Relaxed structures from a DFT study of an adlayer of atomic P on Co/Si-terminated CoSi2(110)

They can include metastable forms and reference structures, such as a clean host or a free molecule. Learned potentials proposed many of the starting structures, and made any amorphous part.

A slab (30 Co, 20 P and 60 Si atoms), relaxed in rev-vdW-DF2 with the first 54 atoms held:
110
Lattice="11.3475 0 0 -3.7825 10.6985 0 0 0 22.5" pbc="T T F"
Co 0 0 6
Si 6.935 0.446 6
Si 9.456 1.337 6
Co 5.043 1.783 6
Si 0.63 2.229 6
Si 3.152 3.12 6
Co -1.261 3.566 6
Si 5.674 4.012 6
Si 8.195 4.904 6
Co 3.783 5.349 6
Si -0.63 5.795 6
Si 1.891 6.687 6
Co -2.522 7.132 6
Si 4.413 7.578 6
Si 6.935 8.47 6
Co 2.522 8.915 6
Si -1.891 9.361 6
Si 0.63 10.253 6
Si 1.261 0.446 7.891
Co 8.195 0.892 7.891
Si 3.783 1.337 7.891
Si 6.304 2.229 7.891
Co 1.891 2.675 7.891
Si 8.826 3.12 7.891
Si 0 4.012 7.891
Co 6.935 4.458 7.891
Si 2.522 4.904 7.891
Si 5.043 5.795 7.891
Co 0.63 6.241 7.891
Si 7.565 6.687 7.891
Si -1.261 7.578 7.891
Co 5.674 8.024 7.891
Si 1.261 8.47 7.891
Si 3.782 9.361 7.891
Co -0.63 9.807 7.891
Si 6.304 10.253 7.891
Co 0 0 9.783
Si 6.935 0.446 9.783
Si 9.456 1.337 9.783
Co 5.043 1.783 9.783
Si 0.63 2.229 9.783
Si 3.152 3.12 9.783
Co -1.261 3.566 9.783
Si 5.674 4.012 9.783
Si 8.195 4.904 9.783
Co 3.783 5.349 9.783
Si -0.63 5.795 9.783
Si 1.891 6.687 9.783
Co -2.522 7.132 9.783
Si 4.413 7.578 9.783
Si 6.935 8.47 9.783
Co 2.522 8.915 9.783
Si -1.891 9.361 9.783
Si 0.63 10.253 9.783
Si 1.266 0.433 11.545
Si 6.299 10.265 11.546
Si 3.786 1.299 11.608
Si 2.474 4.912 11.642
Si 5.091 5.787 11.642
Si 3.779 9.399 11.608
Co 8.26 0.912 11.7
Si 6.328 2.243 11.677
Co 1.842 2.612 11.74
Si 8.898 3.12 11.729
Si -0.009 3.999 11.656
Si 7.573 6.699 11.656
Si -1.333 7.579 11.729
Co 5.723 8.086 11.74
Si 1.237 8.456 11.677
Co -0.695 9.787 11.701
Co 7.017 4.463 11.839
Co 0.548 6.236 11.838
Si 3.259 3.159 13.302
Si 4.306 7.54 13.302
Si 6.856 0.49 13.397
Si 0.708 10.209 13.398
Si 9.681 1.069 13.533
Si 5.646 3.979 13.546
Si 1.919 6.72 13.546
Si -2.115 9.629 13.534
Co 4.987 1.734 13.58
Si 0.683 1.894 13.611
Co 3.782 5.349 13.557
Si 6.882 8.804 13.61
Co 2.578 8.964 13.58
Co -1.084 3.394 13.656
Si 8.342 4.907 13.652
Si -0.776 5.791 13.651
Co 8.649 7.304 13.656
Co 0.002 0 14.997
P 8.058 0.728 15.302
P 3.466 1.921 15.335
P 0.557 3.682 15.282
P 7.009 7.016 15.282
P 4.099 8.778 15.335
P -0.491 9.969 15.305
P 9.134 2.674 15.43
P 2.777 4.224 15.352
P 4.788 6.474 15.352
P -1.569 8.024 15.43
P 5.664 1.73 15.78
P 1.9 8.97 15.781
P 5.93 3.937 15.863
P 1.635 6.763 15.863
P 8.048 4.543 15.989
P -0.483 6.155 15.989
P 0.963 1.672 16.268
P 6.602 9.027 16.266
P 10.256 1.225 16.791
P -2.69 9.473 16.791

A slab (30 Co, 20 P and 60 Si atoms), relaxed in rev-vdW-DF2 with the first 54 atoms held:
110
Lattice="11.3475 0 0 -3.7825 10.6985 0 0 0 22.5" pbc="T T F"
Co 0 0 6
Si 6.935 0.446 6
Si 9.456 1.337 6
Co 5.043 1.783 6
Si 0.63 2.229 6
Si 3.152 3.12 6
Co -1.261 3.566 6
Si 5.674 4.012 6
Si 8.195 4.904 6
Co 3.783 5.349 6
Si -0.63 5.795 6
Si 1.891 6.687 6
Co -2.522 7.132 6
Si 4.413 7.578 6
Si 6.935 8.47 6
Co 2.522 8.915 6
Si -1.891 9.361 6
Si 0.63 10.253 6
Si 1.261 0.446 7.891
Co 8.195 0.892 7.891
Si 3.783 1.337 7.891
Si 6.304 2.229 7.891
Co 1.891 2.675 7.891
Si 8.826 3.12 7.891
Si 0 4.012 7.891
Co 6.935 4.458 7.891
Si 2.522 4.904 7.891
Si 5.043 5.795 7.891
Co 0.63 6.241 7.891
Si 7.565 6.687 7.891
Si -1.261 7.578 7.891
Co 5.674 8.024 7.891
Si 1.261 8.47 7.891
Si 3.782 9.361 7.891
Co -0.63 9.807 7.891
Si 6.304 10.253 7.891
Co 0 0 9.783
Si 6.935 0.446 9.783
Si 9.456 1.337 9.783
Co 5.043 1.783 9.783
Si 0.63 2.229 9.783
Si 3.152 3.12 9.783
Co -1.261 3.566 9.783
Si 5.674 4.012 9.783
Si 8.195 4.904 9.783
Co 3.783 5.349 9.783
Si -0.63 5.795 9.783
Si 1.891 6.687 9.783
Co -2.522 7.132 9.783
Si 4.413 7.578 9.783
Si 6.935 8.47 9.783
Co 2.522 8.915 9.783
Si -1.891 9.361 9.783
Si 0.63 10.253 9.783
Si 2.463 4.893 11.535
Si 3.821 1.373 11.632
Si 8.771 3.136 11.641
Si 5.073 5.856 11.552
Si -1.225 7.614 11.623
Si 1.253 8.425 11.63
Si 1.231 0.469 11.67
Co 8.19 0.859 11.725
Si 6.291 2.204 11.68
Co 1.934 2.701 11.738
Si -0.055 3.976 11.651
Co 0.622 6.183 11.712
Si 7.635 6.719 11.696
Si 3.759 9.286 11.704
Co -0.644 9.863 11.67
Si 6.306 10.248 11.652
Co 6.851 4.482 11.796
Co 5.705 8.014 11.81
Si 9.466 1.382 13.429
Si 0.538 2.285 13.423
Si -0.77 5.738 13.382
Si 0.722 10.217 13.351
Si 6.966 0.225 13.526
Si 3.219 3.186 13.46
Si 5.511 4.084 13.502
Si 8.186 5.065 13.54
Si 2.026 6.428 13.513
Si 7.097 8.539 13.485
Si -1.884 9.547 13.495
Si 4.371 7.367 13.595
Co 2.451 8.704 13.624
Co 9.926 3.58 13.651
Co -2.296 7.341 13.699
Co 5.126 1.656 13.784
Co 11.267 0.114 13.913
Co 3.741 5.1 14.618
P 3.385 1.627 15.251
P 6.381 2.813 15.3
P 0.805 9.149 15.344
P 0.814 6.17 15.437
P 8.676 2.569 15.453
P 0.966 3.056 15.494
P -0.853 7.62 15.512
P 6.1 9.983 15.512
P 7.982 0.397 15.616
P 5.366 7.893 15.598
P -1.832 10.606 15.619
P -0.613 4.498 15.747
P 7.676 5.425 15.732
P 7.62 7.612 15.684
P 2.888 8.521 15.869
P 5.547 4.771 16.045
P 5.341 0.966 16.061
P 0.143 1.095 16.174
P 2.963 3.651 16.252
P 2.804 6.334 16.494

A slab (30 Co, 20 P and 60 Si atoms), relaxed in rev-vdW-DF2 with the first 54 atoms held:
110
Lattice="11.3475 0 0 -3.7825 10.6985 0 0 0 22.5" pbc="T T F"
Co 0 0 6
Si 6.935 0.446 6
Si 9.456 1.337 6
Co 5.043 1.783 6
Si 0.63 2.229 6
Si 3.152 3.12 6
Co -1.261 3.566 6
Si 5.674 4.012 6
Si 8.195 4.904 6
Co 3.783 5.349 6
Si -0.63 5.795 6
Si 1.891 6.687 6
Co -2.522 7.132 6
Si 4.413 7.578 6
Si 6.935 8.47 6
Co 2.522 8.915 6
Si -1.891 9.361 6
Si 0.63 10.253 6
Si 1.261 0.446 7.891
Co 8.195 0.892 7.891
Si 3.783 1.337 7.891
Si 6.304 2.229 7.891
Co 1.891 2.675 7.891
Si 8.826 3.12 7.891
Si 0 4.012 7.891
Co 6.935 4.458 7.891
Si 2.522 4.904 7.891
Si 5.043 5.795 7.891
Co 0.63 6.241 7.891
Si 7.565 6.687 7.891
Si -1.261 7.578 7.891
Co 5.674 8.024 7.891
Si 1.261 8.47 7.891
Si 3.782 9.361 7.891
Co -0.63 9.807 7.891
Si 6.304 10.253 7.891
Co 0 0 9.783
Si 6.935 0.446 9.783
Si 9.456 1.337 9.783
Co 5.043 1.783 9.783
Si 0.63 2.229 9.783
Si 3.152 3.12 9.783
Co -1.261 3.566 9.783
Si 5.674 4.012 9.783
Si 8.195 4.904 9.783
Co 3.783 5.349 9.783
Si -0.63 5.795 9.783
Si 1.891 6.687 9.783
Co -2.522 7.132 9.783
Si 4.413 7.578 9.783
Si 6.935 8.47 9.783
Co 2.522 8.915 9.783
Si -1.891 9.361 9.783
Si 0.63 10.253 9.783
Si 1.3 0.459 11.519
Si 6.275 10.273 11.543
Si 3.81 1.318 11.628
Si 2.501 4.888 11.613
Si 7.508 6.697 11.603
Co 8.171 0.881 11.661
Si 6.292 2.246 11.684
Co 1.885 2.633 11.746
Si 8.858 3.092 11.698
Si -0.012 3.979 11.669
Si 5.06 5.802 11.678
Si -1.321 7.556 11.671
Si 1.233 8.461 11.701
Si 3.735 9.36 11.656
Co -0.656 9.788 11.715
Co 6.987 4.455 11.819
Co 0.592 6.232 11.787
Co 5.638 8.097 11.779
Si 6.732 0.371 13.343
Si 9.964 1.025 13.442
Si 3.27 3.162 13.415
Si -2.089 9.47 13.383
Si 5.644 3.95 13.546
Co 3.767 5.339 13.55
Si -0.791 5.788 13.535
Si 1.959 6.681 13.452
Co 8.566 7.247 13.535
Si 4.304 7.614 13.513
Co 4.976 1.7 13.594
Si 0.807 2.096 13.626
Si 8.319 4.885 13.629
Si 6.879 8.851 13.587
Si 0.522 10.164 13.597
Co -1.178 3.375 13.655
Co 2.362 8.875 14.057
P 8.301 0.542 14.91
Co 0.595 0.232 15.05
P 0.513 3.819 15.186
P -1.53 8.084 15.21
P 2.818 0.155 15.292
P 7.254 7.024 15.298
P 2.497 5.015 15.37
P 5.059 6.405 15.447
P 9.042 2.625 15.453
P 3.694 2.161 15.591
P 5.786 1.468 15.686
P 1.68 7.179 15.744
P 5.874 4.281 15.819
P -0.381 6.352 15.786
P 3.846 9.274 15.851
P 8.017 4.859 15.974
P 6.791 9.203 15.98
P 1.725 9.898 16.078
P 0.938 2.077 16.53
P 10.345 1.254 16.723
P -2.329 9.518 16.698

A slab (30 Co, 21 P and 60 Si atoms), relaxed in rev-vdW-DF2 with the first 54 atoms held:
111
Lattice="11.3475 0 0 -3.7825 10.6985 0 0 0 22.5" pbc="T T F"
Co 0 0 6
Si 6.935 0.446 6
Si 9.456 1.337 6
Co 5.043 1.783 6
Si 0.63 2.229 6
Si 3.152 3.12 6
Co -1.261 3.566 6
Si 5.674 4.012 6
Si 8.195 4.904 6
Co 3.783 5.349 6
Si -0.63 5.795 6
Si 1.891 6.687 6
Co -2.522 7.132 6
Si 4.413 7.578 6
Si 6.935 8.47 6
Co 2.522 8.915 6
Si -1.891 9.361 6
Si 0.63 10.253 6
Si 1.261 0.446 7.891
Co 8.195 0.892 7.891
Si 3.783 1.337 7.891
Si 6.304 2.229 7.891
Co 1.891 2.675 7.891
Si 8.826 3.12 7.891
Si 0 4.012 7.891
Co 6.935 4.458 7.891
Si 2.522 4.904 7.891
Si 5.043 5.795 7.891
Co 0.63 6.241 7.891
Si 7.565 6.687 7.891
Si -1.261 7.578 7.891
Co 5.674 8.024 7.891
Si 1.261 8.47 7.891
Si 3.782 9.361 7.891
Co -0.63 9.807 7.891
Si 6.304 10.253 7.891
Co 0 0 9.783
Si 6.935 0.446 9.783
Si 9.456 1.337 9.783
Co 5.043 1.783 9.783
Si 0.63 2.229 9.783
Si 3.152 3.12 9.783
Co -1.261 3.566 9.783
Si 5.674 4.012 9.783
Si 8.195 4.904 9.783
Co 3.783 5.349 9.783
Si -0.63 5.795 9.783
Si 1.891 6.687 9.783
Co -2.522 7.132 9.783
Si 4.413 7.578 9.783
Si 6.935 8.47 9.783
Co 2.522 8.915 9.783
Si -1.891 9.361 9.783
Si 0.63 10.253 9.783
Si 1.22 0.424 11.636
Si 3.788 1.34 11.631
Si 8.813 3.116 11.614
Si -0.027 4.021 11.649
Si 2.532 4.904 11.618
Si 5.034 5.816 11.645
Si 7.589 6.713 11.619
Co 8.143 0.867 11.734
Si 6.291 2.201 11.659
Co 1.884 2.638 11.704
Co 6.913 4.448 11.737
Si -1.246 7.578 11.663
Co 5.689 8.043 11.749
Si 1.275 8.469 11.664
Si 3.759 9.328 11.698
Co -0.634 9.844 11.69
Si 6.294 10.278 11.673
Co 0.644 6.228 11.793
Si 0.54 2.216 13.411
Si 3.178 3.091 13.413
Si 5.579 3.905 13.408
Si 8.245 5.053 13.422
Si 0.675 10.237 13.43
Si 9.427 1.39 13.48
Si 1.973 6.703 13.536
Si 4.421 7.514 13.54
Si 7.007 8.508 13.47
Si -1.938 9.478 13.456
Si 6.934 0.444 13.602
Co 9.976 3.605 13.582
Co 3.813 5.296 13.59
Si -0.657 5.806 13.636
Co -2.457 7.287 13.632
Co 2.528 8.922 13.662
Co 11.275 0.091 13.79
Co 5.035 1.679 14.031
P 2.152 4.599 14.986
P 7.16 6.431 14.956
P 0.234 3.467 15.242
P 8.518 3.495 15.316
P 1.603 0.133 15.379
P 3.202 1.783 15.402
P 0.173 9.227 15.444
P 6.169 3.151 15.521
P 4.888 5.043 15.636
P 8.2 1.191 15.655
P 1.861 7.804 15.716
P 4.923 8.158 15.719
P 6.795 9.301 15.709
P 3.249 9.576 15.733
P 10.405 0.782 15.831
P -1.813 7.817 15.782
P -0.45 6.021 16.002
P 4.853 0.527 16.181
P 3.261 3.751 16.696
P 7.865 6.612 17.046
P 9.282 4.884 17.052

A slab (30 Co, 21 P and 60 Si atoms), relaxed in rev-vdW-DF2 with the first 54 atoms held:
111
Lattice="11.3475 0 0 -3.7825 10.6985 0 0 0 22.5" pbc="T T F"
Co 0 0 6
Si 6.935 0.446 6
Si 9.456 1.337 6
Co 5.043 1.783 6
Si 0.63 2.229 6
Si 3.152 3.12 6
Co -1.261 3.566 6
Si 5.674 4.012 6
Si 8.195 4.904 6
Co 3.783 5.349 6
Si -0.63 5.795 6
Si 1.891 6.687 6
Co -2.522 7.132 6
Si 4.413 7.578 6
Si 6.935 8.47 6
Co 2.522 8.915 6
Si -1.891 9.361 6
Si 0.63 10.253 6
Si 1.261 0.446 7.891
Co 8.195 0.892 7.891
Si 3.783 1.337 7.891
Si 6.304 2.229 7.891
Co 1.891 2.675 7.891
Si 8.826 3.12 7.891
Si 0 4.012 7.891
Co 6.935 4.458 7.891
Si 2.522 4.904 7.891
Si 5.043 5.795 7.891
Co 0.63 6.241 7.891
Si 7.565 6.687 7.891
Si -1.261 7.578 7.891
Co 5.674 8.024 7.891
Si 1.261 8.47 7.891
Si 3.782 9.361 7.891
Co -0.63 9.807 7.891
Si 6.304 10.253 7.891
Co 0 0 9.783
Si 6.935 0.446 9.783
Si 9.456 1.337 9.783
Co 5.043 1.783 9.783
Si 0.63 2.229 9.783
Si 3.152 3.12 9.783
Co -1.261 3.566 9.783
Si 5.674 4.012 9.783
Si 8.195 4.904 9.783
Co 3.783 5.349 9.783
Si -0.63 5.795 9.783
Si 1.891 6.687 9.783
Co -2.522 7.132 9.783
Si 4.413 7.578 9.783
Si 6.935 8.47 9.783
Co 2.522 8.915 9.783
Si -1.891 9.361 9.783
Si 0.63 10.253 9.783
Si 1.182 8.425 11.525
Si 3.789 1.407 11.642
Si 6.332 2.209 11.634
Si 2.562 4.866 11.649
Si 5.068 5.824 11.607
Si -1.256 7.602 11.645
Si 1.244 0.418 11.656
Si 8.848 3.126 11.727
Si -0.065 3.985 11.734
Co 6.966 4.465 11.688
Co 0.603 6.179 11.731
Si 7.594 6.722 11.683
Si 3.737 9.36 11.664
Co -0.621 9.869 11.664
Si 6.353 10.225 11.671
Co 8.205 0.864 11.766
Co 1.856 2.67 11.765
Co 5.678 8.043 11.782
Si 5.597 4.024 13.332
Si 2.011 6.599 13.344
Si 0.775 10.399 13.279
Si 4.262 7.64 13.437
Co 2.277 8.806 13.444
Si 9.514 1.298 13.456
Si 0.515 2.161 13.453
Si 3.207 3.142 13.52
Si 8.178 5.037 13.549
Co -2.432 7.208 13.535
Si -1.837 9.379 13.523
Co 3.913 5.362 13.58
Si -0.618 5.797 13.641
Si 6.997 8.416 13.629
Co -3.733 10.652 13.639
Si 6.948 0.253 13.681
Co 5.163 1.832 13.659
Co 9.998 3.619 13.888
P 6.558 2.727 15.259
P 1.256 8.319 15.327
P 2.332 5.544 15.397
P 3.982 1.116 15.491
P 8.772 2.194 15.477
P -0.46 9.698 15.519
P 6.303 10.37 15.532
P 0.236 2.855 15.585
P 2.375 3.358 15.673
P 7.162 4.906 15.68
P -2.138 7.2 15.736
P 4.468 7.785 15.716
P 0.795 0.323 15.8
P 4.457 5.588 15.834
P -0.004 6.494 15.844
P 9.359 4.267 16.043
P 6.566 8.213 16.042
P 7.338 0.035 16.174
P 5.734 1.392 16.925
P -2.057 9.101 16.933
P 2.836 8.782 16.964

A slab (30 Co, 21 P and 60 Si atoms), relaxed in rev-vdW-DF2 with the first 54 atoms held:
111
Lattice="11.3475 0 0 -3.7825 10.6985 0 0 0 22.5" pbc="T T F"
Co 0 0 6
Si 6.935 0.446 6
Si 9.456 1.337 6
Co 5.043 1.783 6
Si 0.63 2.229 6
Si 3.152 3.12 6
Co -1.261 3.566 6
Si 5.674 4.012 6
Si 8.195 4.904 6
Co 3.783 5.349 6
Si -0.63 5.795 6
Si 1.891 6.687 6
Co -2.522 7.132 6
Si 4.413 7.578 6
Si 6.935 8.47 6
Co 2.522 8.915 6
Si -1.891 9.361 6
Si 0.63 10.253 6
Si 1.261 0.446 7.891
Co 8.195 0.892 7.891
Si 3.783 1.337 7.891
Si 6.304 2.229 7.891
Co 1.891 2.675 7.891
Si 8.826 3.12 7.891
Si 0 4.012 7.891
Co 6.935 4.458 7.891
Si 2.522 4.904 7.891
Si 5.043 5.795 7.891
Co 0.63 6.241 7.891
Si 7.565 6.687 7.891
Si -1.261 7.578 7.891
Co 5.674 8.024 7.891
Si 1.261 8.47 7.891
Si 3.782 9.361 7.891
Co -0.63 9.807 7.891
Si 6.304 10.253 7.891
Co 0 0 9.783
Si 6.935 0.446 9.783
Si 9.456 1.337 9.783
Co 5.043 1.783 9.783
Si 0.63 2.229 9.783
Si 3.152 3.12 9.783
Co -1.261 3.566 9.783
Si 5.674 4.012 9.783
Si 8.195 4.904 9.783
Co 3.783 5.349 9.783
Si -0.63 5.795 9.783
Si 1.891 6.687 9.783
Co -2.522 7.132 9.783
Si 4.413 7.578 9.783
Si 6.935 8.47 9.783
Co 2.522 8.915 9.783
Si -1.891 9.361 9.783
Si 0.63 10.253 9.783
Si 6.319 2.262 11.532
Si 1.223 0.428 11.623
Si 3.769 1.325 11.553
Si 0.077 3.989 11.612
Si 3.796 9.345 11.611
Si 6.237 10.239 11.586
Co 8.084 0.909 11.742
Si 8.859 3.142 11.651
Si 2.577 4.911 11.699
Si 5.012 5.769 11.733
Co 0.68 6.255 11.749
Si 7.581 6.661 11.673
Si -1.242 7.587 11.677
Co 5.666 7.986 11.691
Si 1.3 8.504 11.694
Co 2.004 2.658 11.795
Co 6.915 4.423 11.832
Co -0.609 9.85 11.757
Si 9.453 1.372 13.371
Si 0.625 2.078 13.436
Si -0.68 5.69 13.402
Si 6.96 8.467 13.408
Si 0.756 10.409 13.444
Co -1.117 3.492 13.523
Si 5.566 3.825 13.516
Si 1.981 6.826 13.505
Si -1.98 9.439 13.468
Si 6.77 0.639 13.55
Si 8.343 4.896 13.567
Si 4.458 7.569 13.561
Co 2.708 9.039 13.582
Co 7.364 10.654 13.56
Si 3.173 3.042 13.67
Co -2.534 7.209 13.657
Co 3.78 5.391 13.84
Co 4.934 1.81 14.75
P 1.299 0.206 15.227
P 2.1 4.491 15.165
P 3.78 9.883 15.326
P 9.182 2.347 15.439
P 5.623 5.048 15.438
P 0.46 9.355 15.406
P 6.013 10.262 15.409
P -0.115 3.32 15.541
P -0.635 6.535 15.483
P 7.635 6.918 15.552
P 5.727 8.031 15.597
P 2.912 1.647 15.742
P 1.407 7.388 15.712
P -1.863 8.378 15.764
P 6.806 1.258 15.911
P 8.159 4.352 15.855
P 3.836 6.16 16.065
P 5.017 3.298 16.621
P 4.703 0.401 16.657
P -1.207 4.91 16.833
P 3.026 4.22 17.142

A slab (30 Co and 60 Si atoms), relaxed in rev-vdW-DF2 with the first 54 atoms held:
90
Lattice="11.3475 0 0 -3.7825 10.6985 0 0 0 22.5" pbc="T T F"
Co 0 0 6
Si 6.935 0.446 6
Si 9.456 1.337 6
Co 5.043 1.783 6
Si 0.63 2.229 6
Si 3.152 3.12 6
Co -1.261 3.566 6
Si 5.674 4.012 6
Si 8.195 4.904 6
Co 3.783 5.349 6
Si -0.63 5.795 6
Si 1.891 6.687 6
Co -2.522 7.132 6
Si 4.413 7.578 6
Si 6.935 8.47 6
Co 2.522 8.915 6
Si -1.891 9.361 6
Si 0.63 10.253 6
Si 1.261 0.446 7.891
Co 8.195 0.892 7.891
Si 3.783 1.337 7.891
Si 6.304 2.229 7.891
Co 1.891 2.675 7.891
Si 8.826 3.12 7.891
Si 0 4.012 7.891
Co 6.935 4.458 7.891
Si 2.522 4.904 7.891
Si 5.043 5.795 7.891
Co 0.63 6.241 7.891
Si 7.565 6.687 7.891
Si -1.261 7.578 7.891
Co 5.674 8.024 7.891
Si 1.261 8.47 7.891
Si 3.782 9.361 7.891
Co -0.63 9.807 7.891
Si 6.304 10.253 7.891
Co 0 0 9.783
Si 6.935 0.446 9.783
Si 9.456 1.337 9.783
Co 5.043 1.783 9.783
Si 0.63 2.229 9.783
Si 3.152 3.12 9.783
Co -1.261 3.566 9.783
Si 5.674 4.012 9.783
Si 8.195 4.904 9.783
Co 3.783 5.349 9.783
Si -0.63 5.795 9.783
Si 1.891 6.687 9.783
Co -2.522 7.132 9.783
Si 4.413 7.578 9.783
Si 6.935 8.47 9.783
Co 2.522 8.915 9.783
Si -1.891 9.361 9.783
Si 0.63 10.253 9.783
Co 8.195 0.891 11.644
Co 1.891 2.675 11.644
Co 6.935 4.458 11.644
Co 0.631 6.241 11.642
Co 5.674 8.024 11.642
Co -0.631 9.806 11.644
Si 1.25 0.443 11.695
Si 3.791 1.339 11.694
Si 6.295 2.227 11.694
Si 8.836 3.123 11.695
Si -0.009 4.011 11.694
Si 2.533 4.907 11.695
Si 5.034 5.793 11.694
Si 7.575 6.691 11.695
Si -1.271 7.574 11.695
Si 1.27 8.472 11.694
Si 3.772 9.357 11.695
Si 6.313 10.254 11.694
Si 6.937 0.448 13.532
Si 9.454 1.335 13.532
Si 0.633 2.231 13.532
Si 3.15 3.118 13.532
Si 5.676 4.015 13.532
Si 8.192 4.9 13.531
Si -0.625 5.8 13.534
Si 1.883 6.681 13.533
Si 4.42 7.583 13.533
Si 6.929 8.465 13.534
Si -1.888 9.365 13.531
Si 0.628 10.249 13.532
Co -0.001 0 13.567
Co 5.043 1.783 13.566
Co -1.26 3.566 13.567
Co 3.783 5.351 13.568
Co -2.522 7.132 13.568
Co 2.521 8.914 13.568
